Relaxed point defects in NbPO5 (Pnma)

Each is one defect in a periodic cell, named by the atoms that it adds and removes. Nearby atoms may have rearranged, and its site needn't be the most stable one. Unless it was free, the lattice is the bulk crystal's, which may come from another functional.

O in place of one Nb atom (Nb15O81P16, charge +2, atomic moments summing to 0.9 μB), loosely relaxed in r2SCAN:
112
Lattice="10.6412 6.4098 0 10.6412 -6.4098 0 0 6.4098 -11.9642" pbc="T T T"
O 2.308 7.194 -11.957
O 13.177 4.389 -11.851
O 13.186 7.953 -11.935
O 8.148 1.882 -11.742
O 10.782 2.342 -11.623
O 15.694 8.024 -11.609
O 10.306 8.132 -11.626
P 6.825 4.758 -11.45
P 11.772 4.819 -11.53
P 12.351 11.134 -11.491
O 4.769 7.942 -11.394
P 17.36 4.769 -11.33
O 10.826 3.641 -10.857
O 2.155 6.175 -10.852
O 6.496 6.055 -10.702
O 11.722 5.935 -10.485
O 17.178 6.07 -10.534
O 6.674 3.629 -10.417
Nb 11.886 8.023 -10.358
O 12.034 10.139 -10.379
Nb 6.618 1.642 -10.314
O 17.301 3.595 -10.334
Nb 6.571 8.007 -10.349
O 8.042 7.859 -9.18
O 13.428 7.99 -9.215
O 8.196 1.549 -9.125
O 13.168 1.783 -9.063
O 10.748 8.037 -8.85
O 11.016 1.379 -8.767
O 15.983 1.577 -8.828
O 5.511 1.659 -8.802
O 11.959 2.305 -8.67
Nb 9.226 7.93 -7.65
Nb 14.548 8.091 -7.679
O 9.312 -0.423 -7.59
Nb 14.609 1.662 -7.571
O 3.965 3.656 -7.554
O 14.573 3.656 -7.575
Nb 9.154 1.564 -7.543
O 19.813 3.513 -7.48
O 9.302 5.963 -7.521
O 14.552 6.12 -7.474
O 9.232 3.524 -7.418
O 3.954 6.097 -7.392
P 9.468 -1.635 -6.66
P 4.114 4.82 -6.558
P 14.733 4.851 -6.637
P 9.397 4.785 -6.536
O 12.945 8.145 -6.451
O 7.621 1.521 -6.355
O 7.603 7.793 -6.438
O 13.01 1.706 -6.321
O 10.865 -1.669 -6.08
O 16.16 4.837 -6.091
O 10.532 1.551 -6.012
O 5.158 1.748 -6.003
O 15.814 1.757 -5.971
O 10.485 7.952 -6.041
O 5.468 4.79 -5.883
O 10.773 4.769 -5.909
O 8.401 -1.498 -5.569
O 3.002 4.745 -5.52
O 13.685 4.779 -5.541
O 8.281 4.855 -5.509
P 17.202 1.579 -5.352
P 11.86 8.024 -5.389
P 6.49 1.636 -5.304
P 11.881 1.618 -5.306
Nb 6.735 -1.601 -4.465
O 17.552 2.821 -4.544
O 12.107 6.79 -4.527
O 6.554 0.389 -4.437
O 12.076 0.37 -4.446
O 17.172 0.388 -4.394
O 1.283 2.811 -4.44
O 6.789 2.833 -4.403
O 11.942 2.83 -4.373
Nb 12.012 -1.618 -4.332
Nb 12.068 4.82 -4.286
Nb 6.682 4.819 -4.175
O 10.347 -1.458 -3.4
O 15.759 4.535 -3.439
O 10.5 5.029 -3.133
O 5.135 4.526 -3.029
O 7.667 -1.453 -2.813
O 13.189 4.767 -2.794
O 13.078 -1.737 -2.74
O 7.867 5.106 -2.724
Nb 9.286 -1.352 -1.836
O 14.73 2.472 -1.753
Nb 14.85 4.469 -1.807
O 9.223 0.625 -1.66
O 9.386 -3.363 -1.636
Nb 14.552 -1.93 -1.551
Nb 9.455 5.05 -1.58
O 9.381 3.063 -1.538
O 4.271 0.056 -1.42
O 3.579 2.443 -1.387
O 14.614 0.045 -1.308
O 20.405 0.634 -1.161
O 11.03 -1.189 -0.813
P 9.175 1.809 -0.688
P 9.435 -4.421 -0.55
O 5.833 -1.941 -0.613
P 14.552 1.42 -0.643
P 3.807 1.194 -0.534
O 11.154 4.905 -0.423
O 16.209 -1.882 -0.344
O 13.616 4.292 -0.214
O 8.233 -1.529 -0.041
O 7.81 1.803 -0.007
O 8.081 4.869 -0.038

O in place of one Nb atom (Nb15O81P16, charge -2, atomic moments summing to 0.9 μB), loosely relaxed in r2SCAN:
112
Lattice="10.6412 6.4098 0 10.6412 -6.4098 0 0 6.4098 -11.9642" pbc="T T T"
O 8.168 4.817 -11.92
O 8.165 11.196 -11.92
O 4.946 8.007 -11.572
O 10.168 7.988 -11.453
O 15.557 8.009 -11.488
O 10.135 1.589 -11.439
P 12.094 4.706 -11.284
P 6.774 4.806 -11.332
P 17.414 4.811 -11.332
P 12.094 11.318 -11.281
O 11.968 6.129 -10.661
O 11.928 9.894 -10.669
Nb 6.563 1.605 -10.359
O 6.592 3.594 -10.408
O 17.2 3.591 -10.428
O 6.573 6.03 -10.432
O 17.245 6.027 -10.413
Nb 6.494 8.014 -10.369
Nb 11.891 8.011 -10.374
O 11.906 3.772 -10.181
O 1.295 5.836 -10.167
O 11.955 1.601 -9.495
O 8.253 1.604 -9.247
O 13.283 1.605 -9.192
O 8.076 8.013 -9.208
O 13.5 8.02 -9.233
O 15.964 1.606 -8.823
O 10.81 8.009 -8.767
O 5.545 1.606 -8.736
O 11.218 1.609 -8.37
Nb 9.236 1.601 -7.689
Nb 9.24 8.01 -7.722
Nb 14.563 8.015 -7.697
Nb 14.525 1.604 -7.587
O 9.27 -0.371 -7.528
O 3.92 3.591 -7.521
O 9.259 3.572 -7.52
O 14.55 3.584 -7.489
O 19.892 3.591 -7.538
O 3.922 6.035 -7.489
O 9.26 6.019 -7.542
O 14.569 6.03 -7.521
P 9.433 -1.606 -6.619
P 4.11 4.799 -6.594
P 9.433 4.809 -6.618
P 14.748 4.82 -6.596
O 7.63 1.595 -6.499
O 7.599 8.004 -6.461
O 12.927 8.008 -6.461
O 12.959 1.599 -6.326
O 10.825 -1.599 -6.015
O 5.168 1.606 -5.996
O 15.78 1.606 -5.987
O 5.501 4.798 -6.006
O 10.825 4.797 -6.013
O 16.139 4.811 -6.007
O 10.45 8.016 -5.997
O 10.456 1.605 -5.944
O 8.356 -1.604 -5.553
O 8.357 4.818 -5.551
O 13.67 -1.605 -5.523
O 13.667 4.821 -5.524
P 6.558 1.6 -5.4
P 17.184 1.599 -5.376
P 11.839 8.012 -5.399
P 11.824 1.602 -5.301
O 6.752 0.383 -4.496
O 17.34 0.381 -4.466
O 1.384 2.818 -4.483
O 6.762 2.816 -4.497
O 17.352 2.817 -4.468
O 12.015 6.796 -4.48
O 11.994 0.376 -4.402
O 12.004 2.824 -4.399
Nb 6.728 -1.603 -4.272
Nb 12.026 -1.617 -4.306
Nb 6.731 4.802 -4.271
Nb 12.025 4.82 -4.305
O 10.444 -1.635 -3.227
O 5.132 4.809 -3.242
O 10.446 4.838 -3.223
O 15.772 4.799 -3.243
O 7.801 -1.583 -2.756
O 13.115 -1.614 -2.769
O 7.804 4.776 -2.755
O 13.116 4.813 -2.77
Nb 9.431 -1.658 -1.613
Nb 14.691 -1.646 -1.642
O 4.172 0.378 -1.6
O 4.179 2.817 -1.601
Nb 14.692 4.843 -1.642
Nb 9.431 4.863 -1.609
O 9.26 -3.594 -1.532
O 9.362 0.369 -1.508
O 14.741 0.37 -1.54
O 19.881 0.389 -1.538
O 9.388 2.838 -1.49
O 14.754 2.828 -1.543
P 3.819 1.599 -0.692
P 14.525 1.601 -0.663
P 9.159 1.599 -0.62
P 9.159 -4.809 -0.549
O 11.017 -1.719 -0.45
O 5.709 -1.625 -0.447
O 16.348 -1.572 -0.447
O 11.015 4.955 -0.443
O 13.098 -4.807 -0.192
O 7.741 1.61 -0.05
O 13.129 1.611 -0.102
O 18.319 1.612 -0.051
O 13.467 -1.703 -0.042
O 2.823 -1.523 -0.043

O in place of one Nb atom (Nb15O81P16, charge -4, atomic moments summing to 0.9 μB), loosely relaxed in r2SCAN:
112
Lattice="10.6412 6.4098 0 10.6412 -6.4098 0 0 6.4098 -11.9642" pbc="T T T"
O 8.189 4.82 -11.916
O 8.187 11.193 -11.915
O 9.899 1.592 -11.512
O 4.933 8.009 -11.5
O 10.136 7.989 -11.401
O 15.472 8.008 -11.424
P 12.098 4.686 -11.263
P 6.796 4.812 -11.323
P 17.436 4.802 -11.322
P 12.097 11.336 -11.263
O 11.924 6.116 -10.668
O 11.884 9.908 -10.678
O 6.609 3.6 -10.413
O 17.226 3.595 -10.412
O 6.597 6.024 -10.417
O 17.26 6.019 -10.415
Nb 11.875 8.012 -10.354
Nb 6.604 1.604 -10.342
Nb 6.507 8.013 -10.287
O 11.987 3.761 -10.146
O 1.374 5.847 -10.14
O 11.577 1.599 -9.711
O 13.861 1.607 -9.304
O 8.234 8.012 -9.276
O 8.089 1.606 -9.227
O 13.471 8.023 -9.238
O 5.47 1.603 -8.756
O 10.721 1.604 -8.775
O 5.686 8.012 -8.652
O 10.864 8.01 -8.714
Nb 14.511 1.604 -7.718
Nb 9.239 8.012 -7.716
Nb 14.561 8.015 -7.698
Nb 9.232 1.602 -7.634
O 9.268 -0.382 -7.501
O 3.941 3.58 -7.492
O 9.255 3.587 -7.497
O 14.582 3.609 -7.499
O 19.887 3.596 -7.528
O 3.951 6.009 -7.501
O 9.257 6.019 -7.524
O 14.589 6.038 -7.493
P 9.44 -1.611 -6.602
P 4.141 4.811 -6.596
P 9.439 4.815 -6.6
P 14.78 4.807 -6.596
O 7.541 1.595 -6.484
O 12.821 1.599 -6.514
O 12.894 8.008 -6.464
O 7.635 8.006 -6.438
O 10.84 -1.617 -6.011
O 5.528 4.796 -5.987
O 10.839 4.811 -6.009
O 16.167 4.813 -5.988
O 5.093 1.607 -5.939
O 10.389 1.607 -5.88
O 15.818 1.605 -5.868
O 10.432 8.017 -5.942
O 8.384 -1.598 -5.516
O 13.7 -1.609 -5.515
O 8.385 4.811 -5.512
O 13.698 4.825 -5.515
P 6.5 1.601 -5.379
P 11.824 1.602 -5.38
P 11.833 8.012 -5.383
P 17.215 1.6 -5.338
O 6.7 0.385 -4.468
O 12.042 0.381 -4.472
O 1.4 2.818 -4.465
O 6.712 2.815 -4.469
O 12.052 2.821 -4.47
O 12.03 6.796 -4.463
O 17.455 0.379 -4.42
O 17.464 2.822 -4.424
Nb 6.742 -1.604 -4.26
Nb 12.065 -1.609 -4.31
Nb 6.744 4.805 -4.258
Nb 12.064 4.813 -4.309
O 10.475 -1.615 -3.218
O 15.781 -1.558 -3.226
O 10.476 4.819 -3.215
O 15.781 4.756 -3.227
O 13.139 -1.618 -2.773
O 13.141 4.818 -2.774
O 7.814 -1.492 -2.74
O 7.815 4.686 -2.738
O 9.154 -3.589 -1.633
Nb 9.44 -1.653 -1.62
Nb 4.075 -1.577 -1.619
Nb 14.714 -1.634 -1.619
O 4.212 0.375 -1.556
O 19.775 0.38 -1.633
O 4.219 2.822 -1.559
Nb 9.441 4.857 -1.616
O 9.438 0.369 -1.482
O 14.727 0.375 -1.514
O 9.459 2.837 -1.464
O 14.742 2.825 -1.516
P 8.967 -4.808 -0.662
P 3.842 1.601 -0.648
P 9.161 1.599 -0.601
P 14.494 1.602 -0.62
O 11.015 -1.797 -0.428
O 5.734 -1.619 -0.444
O 16.373 -1.582 -0.443
O 11.014 5.028 -0.426
O 13.087 -4.806 -0.239
O 18.11 1.611 -0.244
O 2.816 -1.551 -0.051
O 7.733 1.608 -0.105
O 13.065 1.612 -0.133
O 13.461 -1.679 -0.049

O in place of one P atom (Nb16O81P15, charge +1, atomic moments summing to 1.7 μB), loosely relaxed in r2SCAN:
112
Lattice="10.6412 6.4098 0 10.6412 -6.4098 0 0 6.4098 -11.9642" pbc="T T T"
O 8.194 4.806 -11.957
O 8.193 11.213 -11.956
O 4.948 8.01 -11.561
O 10.279 1.585 -11.481
O 10.246 7.996 -11.518
O 15.525 8.008 -11.511
P 6.798 4.823 -11.364
P 12.127 4.82 -11.374
P 17.438 4.794 -11.363
P 12.127 11.202 -11.375
O 6.581 3.573 -10.492
O 11.957 3.58 -10.501
O 1.34 6.026 -10.488
O 17.231 6.045 -10.49
O 11.912 9.989 -10.464
Nb 12.094 1.599 -10.43
O 17.235 3.603 -10.443
O 6.604 6.015 -10.442
O 11.933 6.026 -10.45
Nb 17.142 8.014 -10.374
Nb 6.518 8.014 -10.251
Nb 11.836 8.008 -10.333
O 8.202 1.605 -9.311
O 13.565 1.608 -9.33
O 13.512 8.014 -9.268
O 8.241 8.014 -9.229
O 10.964 1.6 -8.772
O 5.562 8.016 -8.762
O 5.553 1.607 -8.729
O 10.875 8.011 -8.722
Nb 9.368 1.605 -7.934
Nb 9.232 8.016 -7.678
Nb 14.52 8.014 -7.728
O 9.289 -0.321 -7.514
Nb 14.374 1.601 -7.504
O 9.291 3.533 -7.52
O 3.916 3.563 -7.48
O 14.651 3.609 -7.531
O 19.937 3.617 -7.451
O 4.038 6.007 -7.543
O 14.576 6.055 -7.483
O 9.304 6.005 -7.442
P 9.449 -1.545 -6.586
O 12.864 1.583 -6.63
P 4.132 4.815 -6.615
P 9.453 4.752 -6.585
P 14.772 4.805 -6.611
O 7.558 8.013 -6.541
O 12.903 8.003 -6.478
O 7.548 1.602 -6.25
O 10.837 -1.458 -5.962
O 5.511 4.738 -5.97
O 10.84 4.661 -5.961
O 16.152 4.862 -5.97
O 5.091 1.605 -5.889
O 15.743 1.606 -5.917
O 10.444 8.026 -5.939
O 8.786 1.606 -5.723
O 8.354 -1.482 -5.531
O 13.674 -1.522 -5.544
O 8.356 4.684 -5.53
O 13.674 4.76 -5.537
P 17.166 1.602 -5.433
P 11.846 8.018 -5.389
P 6.297 1.601 -5.039
O 17.424 0.394 -4.521
O 1.423 2.838 -4.485
O 17.429 2.804 -4.515
O 12.042 6.792 -4.473
O 11.596 1.612 -4.425
Nb 6.73 -1.676 -4.298
Nb 12.075 -1.612 -4.317
O 6.614 0.375 -4.253
Nb 12.072 4.833 -4.313
Nb 6.73 4.875 -4.3
O 6.621 2.824 -4.249
O 12.236 0.521 -3.964
O 12.257 2.695 -3.979
O 10.457 -1.6 -3.264
O 15.767 -1.495 -3.257
O 15.766 4.694 -3.258
O 10.455 4.801 -3.263
O 7.799 -1.642 -2.756
O 13.124 -1.642 -2.763
O 7.798 4.837 -2.756
O 13.122 4.854 -2.759
Nb 9.417 -1.608 -1.673
Nb 14.74 -1.592 -1.673
Nb 9.413 4.812 -1.672
Nb 14.74 4.793 -1.673
O 4.121 0.375 -1.615
O 9.39 0.377 -1.556
O 4.125 2.825 -1.617
O 9.414 -3.584 -1.507
O 14.682 0.383 -1.546
O 20.031 0.378 -1.516
O 9.41 2.827 -1.547
O 14.688 2.816 -1.546
P 3.943 1.601 -0.721
P 9.164 1.6 -0.653
P 14.459 1.6 -0.655
P 9.219 -4.809 -0.596
O 5.734 -1.589 -0.498
O 11.065 -1.567 -0.499
O 16.374 -1.608 -0.498
O 11.063 4.8 -0.498
O 2.507 1.602 -0.175
O 7.788 1.608 -0.07
O 13.073 1.601 -0.062
O 2.883 -1.632 -0.007
O 13.525 -1.59 -0.005
O 18.445 1.61 -0.029

O in place of one P atom (Nb16O81P15, charge -1), loosely relaxed in r2SCAN:
112
Lattice="10.6412 6.4098 0 10.6412 -6.4098 0 0 6.4098 -11.9642" pbc="T T T"
O 8.165 4.758 -11.951
O 8.19 11.178 -11.953
O 13.532 4.784 -11.9
O 4.911 7.868 -11.52
O 15.52 7.908 -11.543
O 10.278 7.995 -11.516
O 10.234 1.566 -11.431
P 6.776 4.79 -11.368
P 17.424 4.775 -11.381
P 12.106 11.207 -11.351
P 12.125 4.795 -11.327
O 6.515 3.533 -10.513
O 17.192 3.554 -10.501
O 17.253 5.993 -10.451
O 11.918 3.58 -10.42
O 1.302 6.016 -10.44
O 6.614 5.972 -10.42
O 11.942 6.023 -10.425
Nb 17.114 7.966 -10.378
O 11.911 9.99 -10.442
Nb 11.975 1.594 -10.256
Nb 6.528 7.972 -10.296
Nb 11.886 8.007 -10.3
O 8.174 1.591 -9.293
O 13.549 1.593 -9.285
O 13.531 8.026 -9.251
O 8.23 8.021 -9.239
O 5.531 1.556 -8.756
O 5.595 7.994 -8.761
O 10.872 1.615 -8.656
O 10.873 8.028 -8.723
Nb 9.181 1.625 -7.79
Nb 9.224 8.038 -7.682
Nb 14.543 8.029 -7.663
O 14.772 3.639 -7.607
Nb 14.449 1.635 -7.513
O 3.984 3.592 -7.525
O 9.245 3.593 -7.538
O 19.908 3.63 -7.517
O 3.942 6.03 -7.506
O 9.285 6.036 -7.522
O 14.513 6.06 -7.45
O 9.333 -0.314 -7.429
P 9.476 -1.587 -6.579
O 12.967 1.828 -6.606
P 4.144 4.82 -6.612
P 9.432 4.814 -6.62
P 14.776 4.793 -6.623
O 7.606 1.615 -6.478
O 7.61 8.029 -6.456
O 12.905 8.086 -6.495
O 10.866 -1.612 -5.988
O 5.151 1.608 -5.974
O 5.545 4.825 -6.02
O 10.841 4.759 -6.027
O 16.134 4.886 -5.954
O 10.462 8.005 -5.964
O 15.792 1.609 -5.931
O 13.651 4.647 -5.579
O 8.396 -1.587 -5.509
O 10.064 2.135 -5.453
O 3.094 4.782 -5.511
O 8.377 4.824 -5.536
P 6.545 1.615 -5.384
P 17.191 1.618 -5.361
P 11.855 8.087 -5.383
O 11.289 1.925 -5.147
O 6.756 0.408 -4.461
O 17.392 0.397 -4.454
O 6.733 2.837 -4.479
O 17.386 2.847 -4.466
O 12.119 6.795 -4.538
O 1.414 2.785 -4.407
Nb 12.046 4.9 -4.355
Nb 6.761 -1.576 -4.297
Nb 12.092 -1.494 -4.32
O 11.788 2.75 -4.251
Nb 6.717 4.819 -4.312
O 12.01 0.258 -4.079
O 5.136 4.811 -3.254
O 10.463 4.918 -3.257
O 10.417 -1.751 -3.226
O 15.771 4.813 -3.238
O 13.106 4.697 -2.815
O 7.809 4.791 -2.759
O 13.115 -1.771 -2.67
O 7.779 -1.586 -2.734
Nb 14.676 -1.652 -1.683
Nb 9.446 -1.643 -1.684
Nb 9.401 4.795 -1.681
Nb 14.712 4.781 -1.694
O 3.962 0.347 -1.577
O 9.445 0.357 -1.557
O 14.618 0.354 -1.597
O 9.431 2.811 -1.553
O 9.384 -3.621 -1.477
O 20.016 0.359 -1.49
O 4.131 2.778 -1.502
O 14.728 2.796 -1.537
P 9.211 1.575 -0.654
P 14.453 1.558 -0.684
P 9.197 -4.835 -0.568
P 3.85 1.555 -0.633
O 5.695 -1.566 -0.487
O 11.064 -1.606 -0.451
O 16.374 -1.561 -0.508
O 11.039 4.801 -0.47
O 13.086 -4.793 -0.058
O 7.825 1.572 -0.078
O 13.075 1.608 -0.07
O 2.852 -1.632 0
O 18.416 1.561 -0.019

O in place of one P atom (Nb16O81P15, charge -3), loosely relaxed in r2SCAN:
112
Lattice="10.6412 6.4098 0 10.6412 -6.4098 0 0 6.4098 -11.9642" pbc="T T T"
O 2.855 4.825 -11.938
O 13.499 4.803 -11.934
O 10.251 1.61 -11.515
O 4.91 7.967 -11.501
O 10.255 8.023 -11.509
O 15.557 7.971 -11.522
P 6.773 4.81 -11.378
P 17.418 4.808 -11.378
P 12.1 4.802 -11.348
P 12.098 11.238 -11.348
O 6.575 3.587 -10.492
O 17.204 3.588 -10.488
O 6.624 6.016 -10.458
O 11.906 6.039 -10.466
O 17.283 6.016 -10.46
O 11.906 10.009 -10.453
O 11.891 3.61 -10.424
O 1.253 6.029 -10.435
Nb 6.694 1.599 -10.259
Nb 6.519 8.007 -10.259
Nb 11.905 8.023 -10.311
Nb 11.902 1.613 -10.214
O 8.168 1.622 -9.256
O 13.534 1.608 -9.301
O 8.226 8.019 -9.235
O 13.483 8.015 -9.24
O 5.474 1.588 -8.721
O 10.862 1.612 -8.681
O 5.588 8.005 -8.742
O 10.862 8.021 -8.734
Nb 9.244 8.012 -7.675
Nb 14.562 8.014 -7.661
O 9.234 -0.412 -7.563
O 9.192 3.62 -7.571
O 14.683 3.618 -7.605
O 3.99 6.01 -7.575
Nb 14.357 1.613 -7.515
O 3.917 3.583 -7.503
O 19.911 3.578 -7.51
O 9.298 6.038 -7.51
O 14.531 6.038 -7.476
Nb 9.354 1.605 -7.351
P 9.439 -1.592 -6.628
O 7.417 1.591 -6.599
O 12.908 1.661 -6.582
P 4.123 4.829 -6.64
P 9.432 4.789 -6.633
P 14.767 4.78 -6.641
O 7.579 8.005 -6.473
O 12.889 8.025 -6.46
O 10.835 -1.568 -6.018
O 10.827 4.72 -6.023
O 5.505 4.795 -6.009
O 16.145 4.839 -6.002
O 5.037 1.608 -5.885
O 15.751 1.607 -5.932
O 10.441 8.011 -5.938
O 10.052 1.625 -5.77
O 13.683 -1.527 -5.554
O 13.683 4.668 -5.563
O 8.375 -1.608 -5.536
O 8.372 4.833 -5.537
P 6.482 1.603 -5.415
P 17.157 1.604 -5.386
P 11.844 7.998 -5.343
O 6.728 0.39 -4.499
O 17.357 0.383 -4.472
O 1.398 2.833 -4.457
O 6.738 2.822 -4.511
O 17.366 2.829 -4.479
O 12.045 6.729 -4.497
Nb 12.057 -1.513 -4.358
Nb 12.052 4.659 -4.37
Nb 6.729 -1.592 -4.331
O 12.181 0.445 -4.267
Nb 6.728 4.804 -4.331
O 12.126 2.725 -4.209
O 11.686 1.554 -3.56
O 10.47 -1.545 -3.256
O 5.14 4.808 -3.253
O 10.465 4.769 -3.259
O 15.786 4.811 -3.25
O 7.809 -1.588 -2.775
O 7.804 4.795 -2.776
O 13.12 4.861 -2.761
O 13.118 -1.693 -2.747
Nb 9.405 -1.6 -1.689
Nb 14.682 -1.601 -1.694
Nb 9.408 4.804 -1.695
Nb 14.676 4.821 -1.698
O 9.4 -3.587 -1.563
O 14.626 0.388 -1.569
O 20.031 0.378 -1.55
O 9.425 2.821 -1.552
O 4.033 0.394 -1.546
O 9.413 0.379 -1.534
O 4.095 2.83 -1.505
O 14.674 2.835 -1.533
P 9.203 -4.804 -0.636
P 3.844 1.602 -0.616
P 9.187 1.608 -0.635
P 14.505 1.601 -0.623
O 5.71 -1.563 -0.502
O 11.045 -1.611 -0.483
O 16.354 -1.556 -0.501
O 11.042 4.818 -0.482
O 13.082 -4.785 -0.061
O 7.795 1.613 -0.086
O 13.088 1.62 -0.053
O 18.427 1.61 -0.093
O 8.171 -1.621 -0.025
O 8.173 4.783 -0.026

O in place of one P atom (Nb16O81P15, charge -5), loosely relaxed in r2SCAN:
112
Lattice="10.6412 6.4098 0 10.6412 -6.4098 0 0 6.4098 -11.9642" pbc="T T T"
O 13.085 1.575 -11.95
O 2.85 4.816 -11.92
O 8.176 4.795 -11.945
O 13.505 4.788 -11.836
O 10.257 1.572 -11.474
O 4.912 7.999 -11.467
O 10.247 8.035 -11.493
O 15.547 8.038 -11.508
P 6.762 4.786 -11.38
P 17.428 4.786 -11.389
P 12.092 4.785 -11.285
P 12.102 11.224 -11.319
O 6.587 6.024 -10.473
O 17.229 6.009 -10.489
O 6.606 3.587 -10.433
O 11.873 3.576 -10.375
O 17.23 3.575 -10.45
O 1.271 6.001 -10.375
O 11.882 6.011 -10.387
O 11.927 9.989 -10.427
Nb 11.903 8.004 -10.299
Nb 6.68 1.586 -10.229
Nb 11.877 1.583 -10.173
Nb 6.55 8.003 -10.235
O 8.153 1.559 -9.218
O 13.515 1.584 -9.21
O 8.164 8.009 -9.194
O 13.469 7.988 -9.222
O 5.461 1.525 -8.714
O 5.485 7.963 -8.718
O 10.811 8.032 -8.742
O 10.85 1.556 -8.637
O 9.225 -0.467 -7.565
O 4.056 3.63 -7.627
O 14.873 3.641 -7.61
O 9.17 5.977 -7.641
Nb 9.255 7.967 -7.611
Nb 14.544 8.02 -7.626
Nb 14.491 1.629 -7.532
O 9.136 3.556 -7.503
O 19.784 3.526 -7.432
O 14.505 6.041 -7.36
Nb 9.331 1.548 -7.305
O 3.665 6.048 -7.269
P 9.279 4.807 -6.652
P 9.431 -1.627 -6.595
O 7.396 1.546 -6.552
O 12.983 2.23 -6.594
O 12.142 3.326 -6.568
P 4.084 4.745 -6.568
P 14.923 4.776 -6.587
O 12.885 8.155 -6.518
O 7.588 7.888 -6.396
O 10.848 -1.691 -6.072
O 16.367 4.929 -6.103
O 5.487 4.9 -6.017
O 10.472 7.866 -6.025
O 5.019 1.637 -5.857
O 15.772 1.597 -5.904
O 10.58 4.904 -5.919
O 10.026 1.481 -5.723
O 8.149 4.901 -5.642
O 3.112 4.363 -5.474
O 8.441 -1.545 -5.445
P 6.459 1.611 -5.369
O 14.053 4.559 -5.369
P 17.169 1.589 -5.316
P 11.887 7.906 -5.339
Nb 12.107 4.334 -4.659
O 12.21 6.601 -4.69
O 12.421 0.159 -4.634
O 6.715 2.847 -4.499
O 17.392 2.853 -4.486
Nb 12.086 -1.518 -4.404
O 6.69 0.433 -4.411
O 1.266 2.671 -4.4
Nb 6.741 -1.56 -4.291
O 17.297 0.425 -4.33
Nb 6.668 4.827 -4.275
O 12.037 2.777 -3.916
O 10.462 -1.525 -3.212
O 5.082 4.777 -3.227
O 10.527 4.824 -3.236
O 15.828 4.792 -3.246
O 13.177 4.86 -2.854
O 7.819 4.805 -2.806
O 13.075 -1.697 -2.658
O 7.823 -1.595 -2.735
Nb 9.496 4.816 -1.772
Nb 9.435 -1.591 -1.686
Nb 14.616 -1.628 -1.658
Nb 14.582 4.802 -1.749
O 14.606 2.806 -1.554
O 9.432 -3.585 -1.508
O 4.037 0.376 -1.499
O 9.388 0.392 -1.5
O 14.651 0.363 -1.513
O 20.053 0.396 -1.543
O 4.024 2.797 -1.482
O 9.414 2.823 -1.546
P 9.211 -4.813 -0.612
P 3.837 1.578 -0.577
P 9.178 1.628 -0.62
P 14.497 1.601 -0.613
O 5.706 -1.64 -0.49
O 16.34 -1.649 -0.488
O 11.057 -1.608 -0.428
O 11.035 4.824 -0.428
O 18.44 1.607 -0.064
O 7.786 1.633 -0.039
O 13.08 1.576 -0.024
O 8.172 4.784 -0.022

O in place of one P atom (Nb16O81P15, charge +2, atomic moments summing to 0.8 μB), loosely relaxed in r2SCAN:
112
Lattice="10.6412 6.4098 0 10.6412 -6.4098 0 0 6.4098 -11.9642" pbc="T T T"
O 8.188 4.812 -11.96
O 8.185 11.21 -11.962
O 4.943 8.015 -11.559
O 10.277 1.587 -11.481
O 10.236 7.997 -11.51
O 15.525 8.01 -11.518
P 6.793 4.827 -11.362
P 12.119 4.821 -11.372
P 17.431 4.791 -11.362
P 12.121 11.202 -11.371
O 6.584 3.573 -10.496
O 11.951 3.578 -10.498
O 1.334 6.029 -10.484
O 17.23 6.046 -10.497
O 11.913 9.989 -10.461
Nb 12.066 1.6 -10.422
O 17.231 3.601 -10.437
O 6.592 6.018 -10.439
O 11.931 6.027 -10.448
Nb 17.145 8.014 -10.395
Nb 11.836 8.008 -10.334
Nb 6.502 8.015 -10.249
O 8.201 1.603 -9.327
O 13.54 1.608 -9.288
O 13.513 8.016 -9.271
O 8.213 8.01 -9.229
O 5.558 1.61 -8.737
O 10.963 1.599 -8.747
O 16.171 1.609 -8.741
O 10.87 8.013 -8.721
Nb 9.35 1.602 -7.933
Nb 9.229 8.012 -7.693
Nb 14.54 8.015 -7.743
O 9.288 -0.323 -7.515
Nb 14.396 1.604 -7.524
O 9.287 3.528 -7.513
O 3.903 3.565 -7.474
O 14.633 3.606 -7.536
O 19.933 3.612 -7.453
O 4.017 6.013 -7.55
O 14.568 6.055 -7.485
O 9.315 6.004 -7.446
P 9.443 -1.549 -6.59
P 4.122 4.821 -6.618
P 9.451 4.752 -6.586
P 14.764 4.805 -6.617
O 12.931 1.589 -6.502
O 7.572 8.002 -6.533
O 12.894 7.996 -6.489
O 7.542 1.599 -6.255
O 10.835 -1.471 -5.965
O 10.84 4.662 -5.957
O 5.495 4.756 -5.968
O 16.139 4.851 -5.97
O 5.087 1.606 -5.893
O 15.756 1.606 -5.941
O 10.427 8.028 -5.933
O 8.785 1.598 -5.726
O 13.654 -1.507 -5.551
O 8.349 -1.483 -5.534
O 8.351 4.693 -5.535
O 13.657 4.755 -5.545
P 17.173 1.6 -5.433
P 11.835 8.016 -5.422
P 6.29 1.601 -5.038
O 11.92 1.616 -4.57
O 17.411 0.396 -4.514
O 1.424 2.807 -4.475
O 17.423 2.806 -4.519
O 12.033 6.822 -4.457
Nb 6.726 -1.674 -4.299
Nb 12.066 -1.698 -4.327
O 6.61 0.373 -4.257
O 6.62 2.828 -4.257
Nb 6.726 4.875 -4.3
Nb 12.067 4.916 -4.319
O 12.296 0.546 -3.932
O 12.346 2.672 -3.94
O 10.48 -1.531 -3.264
O 10.482 4.728 -3.26
O 15.768 4.697 -3.252
O 15.771 -1.503 -3.25
O 7.811 -1.65 -2.765
O 13.125 -1.627 -2.787
O 7.813 4.847 -2.767
O 13.125 4.842 -2.78
Nb 9.407 -1.597 -1.665
Nb 14.738 -1.596 -1.668
Nb 9.407 4.801 -1.664
Nb 14.742 4.795 -1.665
O 4.101 0.374 -1.607
O 4.1 2.824 -1.614
O 14.681 2.816 -1.551
O 9.425 -3.58 -1.515
O 9.363 0.38 -1.543
O 14.678 0.382 -1.55
O 20.047 0.375 -1.524
O 9.382 2.824 -1.533
P 3.928 1.601 -0.713
P 14.456 1.6 -0.657
P 9.225 -4.809 -0.61
P 9.147 1.6 -0.632
O 5.729 -1.586 -0.498
O 11.052 -1.564 -0.493
O 16.366 -1.618 -0.495
O 11.052 4.796 -0.491
O 13.142 -4.809 -0.147
O 13.069 1.6 -0.065
O 2.873 -1.629 -0.014
O 13.512 -1.593 -0.015
O 7.77 1.607 -0.044
O 18.451 1.609 -0.044
